Relaxed surfaces of Ti2CN (I41/amd)

Miller indices refer to the conventional cell with roughly a = 4.3 Å, c = 8.6 Å. A slab's termination, or an adsorbate's site, needn't be the most stable one. Unless it was free, the lattice is the bulk crystal's, which may come from another functional.

A (100) slab (8 C, 8 N and 16 Ti atoms), relaxed in r2SCAN:
32
Lattice="4.271 0 0 0 8.585 0 0 0 21.1064" pbc="T T F"
C 3.203 1.081 7.305
C 1.068 7.504 7.305
N 1.068 3.23 7.361
N 3.203 5.355 7.361
Ti 1.068 1.076 7.456
Ti 3.203 3.213 7.457
Ti 1.068 5.372 7.457
Ti 3.203 7.509 7.456
N 1.068 1.065 9.443
N 3.203 7.52 9.443
Ti 3.203 1.09 9.509
Ti 1.068 3.237 9.522
C 3.203 3.213 9.463
Ti 3.203 5.348 9.522
C 1.068 5.372 9.463
Ti 1.068 7.495 9.509
Ti 1.068 1.055 11.584
C 3.203 1.08 11.643
Ti 3.203 3.203 11.598
Ti 1.068 5.382 11.598
C 1.068 7.505 11.643
Ti 3.203 7.53 11.584
N 1.068 3.228 11.664
N 3.203 5.357 11.664
Ti 3.203 1.08 13.65
Ti 1.068 7.505 13.65
N 1.068 1.062 13.745
Ti 1.068 3.216 13.65
Ti 3.203 5.369 13.65
N 3.203 7.523 13.745
C 3.203 3.212 13.802
C 1.068 5.373 13.802

A (100) slab with H added as an adsorbate (16 C, 1 H, 16 N and 32 Ti atoms), relaxed in r2SCAN with the first 32 atoms held:
65
Lattice="8.5419 0 0 0 8.585 0 0 0 21.1064" pbc="T T F"
C 3.203 1.081 6.055
C 7.474 1.081 6.055
N 1.068 3.23 6.111
N 5.339 3.23 6.111
N 3.203 5.355 6.111
N 7.474 5.355 6.111
C 1.068 7.504 6.055
C 5.339 7.504 6.055
Ti 1.068 1.076 6.206
Ti 5.339 1.076 6.206
Ti 3.203 3.213 6.207
Ti 7.474 3.213 6.207
Ti 1.068 5.372 6.207
Ti 5.339 5.372 6.207
Ti 3.203 7.509 6.206
Ti 7.474 7.509 6.206
N 1.068 1.065 8.193
N 5.339 1.065 8.193
C 3.203 3.213 8.213
C 7.474 3.213 8.213
C 1.068 5.372 8.213
C 5.339 5.372 8.213
N 3.203 7.52 8.193
N 7.474 7.52 8.193
Ti 3.203 1.09 8.259
Ti 7.474 1.09 8.259
Ti 1.068 3.237 8.272
Ti 5.339 3.237 8.272
Ti 3.203 5.348 8.272
Ti 7.474 5.348 8.272
Ti 1.068 7.495 8.259
Ti 5.339 7.495 8.259
Ti 1.066 1.052 10.322
Ti 5.338 1.058 10.324
Ti 3.21 3.199 10.346
Ti 7.466 3.199 10.346
Ti 5.341 5.384 10.338
Ti 3.207 7.536 10.334
Ti 7.469 7.535 10.334
C 3.205 1.08 10.386
C 7.47 1.08 10.385
N 1.067 3.226 10.413
N 5.339 3.226 10.405
Ti 1.069 5.383 10.361
N 3.204 5.357 10.413
N 7.475 5.358 10.414
C 1.067 7.504 10.393
C 5.338 7.509 10.386
Ti 3.223 1.081 12.394
Ti 7.45 1.082 12.394
Ti 1.066 3.152 12.379
Ti 5.338 3.209 12.394
Ti 3.253 5.365 12.383
Ti 7.425 5.367 12.386
Ti 5.337 7.518 12.392
Ti 1.065 7.569 12.386
N 1.066 1.07 12.502
N 5.338 1.065 12.496
N 3.209 7.537 12.498
N 7.464 7.537 12.495
C 3.207 3.21 12.557
C 7.467 3.21 12.557
C 1.062 5.395 12.628
C 5.336 5.376 12.558
H 1.196 5.112 13.703
